Relaxed point defects in Sb3AsS6 (Pmc21)

Each is one defect in a periodic cell, named by the atoms that it adds and removes. Nearby atoms may have rearranged, and its site needn't be the most stable one. Unless it was free, the lattice is the bulk crystal's, which may come from another functional.

One interstitial H atom (As6HS36Sb18, charge +1), loosely relaxed in r2SCAN+rVV10:
61
Lattice="0 -11.0605 0 -11.2973 0 0 0 0 -11.5285" pbc="T T T"
Sb -7.496 -10.348 -11.496
Sb -3.769 -10.127 -11.523
S -3.851 -4.426 -11.497
S -0.036 -4.189 -11.374
S -7.548 -4.227 -11.345
S -9.395 -8.945 -10.537
S -5.687 -8.896 -10.497
S -1.866 -8.861 -10.457
Sb -9.433 -2.635 -10.242
Sb -5.69 -2.47 -10.182
Sb -1.859 -2.321 -10.13
S -0.032 -0.69 -9.554
S -7.526 -0.76 -9.498
S -3.782 -0.634 -9.528
S -9.45 -6.124 -8.62
S -5.659 -6.134 -8.593
S -1.928 -6.137 -8.575
Sb -7.559 -7.933 -7.888
Sb -3.795 -7.941 -7.88
Sb -0.052 -7.947 -7.887
S -7.518 -3.543 -7.563
S -3.78 -3.512 -7.565
S -0.07 -3.526 -7.566
S -9.447 -9.7 -6.817
S -5.713 -9.639 -6.756
S -1.906 -9.638 -6.773
As -9.406 -4.855 -6.758
As -5.664 -4.799 -6.748
As -1.894 -4.782 -6.743
Sb -7.596 -0.982 -5.776
Sb -3.842 -0.994 -5.799
Sb -0.062 -0.987 -5.793
S -0.033 -6.869 -5.67
S -7.6 -6.823 -5.691
S -3.819 -6.909 -5.631
S -9.486 -2.256 -4.706
S -5.703 -2.246 -4.679
S -1.973 -2.216 -4.674
Sb -9.473 -8.738 -4.542
Sb -5.657 -8.682 -4.492
Sb -1.918 -8.609 -4.528
S -7.586 -10.454 -3.814
S -3.82 -10.391 -3.829
S -0.053 -10.436 -3.829
H -7.613 -6.849 -2.878
S -5.665 -4.99 -2.791
S -9.492 -4.936 -2.772
S -1.856 -4.938 -2.816
Sb -3.732 -3.156 -2.15
Sb -7.54 -3.146 -2.05
Sb -0.023 -3.118 -2.081
S -0.097 -7.614 -1.867
S -7.88 -7.649 -1.809
S -3.684 -7.523 -1.766
As -9.615 -6.334 -0.974
As -1.838 -6.329 -0.981
S -9.418 -1.466 -0.909
S -5.638 -1.489 -0.937
S -1.985 -1.504 -0.948
As -5.304 -6.086 -0.847
Sb -0.02 -10.154 -0.044

One interstitial H atom (As6HS36Sb18, charge -1), loosely relaxed in r2SCAN+rVV10:
61
Lattice="0 -11.0605 0 -11.2973 0 0 0 0 -11.5285" pbc="T T T"
Sb -11.276 -10.188 -11.492
Sb -7.464 -10.091 -11.521
Sb -3.749 -10.146 -11.463
S -7.549 -4.194 -11.276
S -3.759 -4.061 -11.296
S -0.045 -4.026 -11.267
S -9.394 -8.759 -10.546
S -1.866 -8.862 -10.424
S -5.623 -8.825 -10.368
Sb -9.407 -2.391 -10.167
Sb -5.701 -2.422 -10.172
Sb -1.904 -2.399 -10.152
S -11.262 -0.589 -9.477
S -7.538 -0.59 -9.503
S -3.807 -0.617 -9.493
S -5.651 -6.085 -8.558
S -1.833 -6.056 -8.603
S -9.384 -6.068 -8.543
Sb -7.473 -7.921 -7.864
Sb -3.755 -7.924 -7.875
Sb -11.263 -7.844 -7.903
S -11.215 -3.454 -7.525
S -7.508 -3.472 -7.542
S -3.766 -3.506 -7.54
S -9.405 -9.602 -6.763
S -5.596 -9.605 -6.833
S -1.889 -9.617 -6.805
As -5.617 -4.773 -6.71
As -1.92 -4.809 -6.726
As -9.403 -4.712 -6.713
Sb -0.015 -0.964 -5.817
Sb -7.531 -0.947 -5.842
S -3.702 -6.726 -5.706
Sb -3.783 -0.908 -5.748
S -7.509 -6.859 -5.618
S -11.293 -6.829 -5.649
S -5.682 -2.175 -4.666
S -1.891 -2.187 -4.674
S -9.409 -2.122 -4.659
Sb -9.412 -8.59 -4.524
Sb -5.667 -8.599 -4.468
Sb -1.876 -8.63 -4.54
S -0.005 -10.36 -3.851
S -7.504 -10.348 -3.876
S -3.755 -10.403 -3.779
S -9.528 -4.955 -2.769
S -5.599 -4.899 -2.734
S -1.911 -4.827 -2.71
S -6.809 -7.926 -1.976
Sb -7.54 -3.217 -1.977
Sb -11.279 -3.091 -1.997
Sb -3.788 -3.049 -2.012
S -0.356 -7.626 -1.87
S -3.605 -7.537 -1.811
As -9.6 -6.787 -1.35
As -5.497 -6.464 -1
As -1.932 -6.264 -0.917
S -9.383 -1.371 -0.905
S -5.718 -1.409 -0.916
S -1.903 -1.306 -0.863
H -10.059 -5.995 -0.136
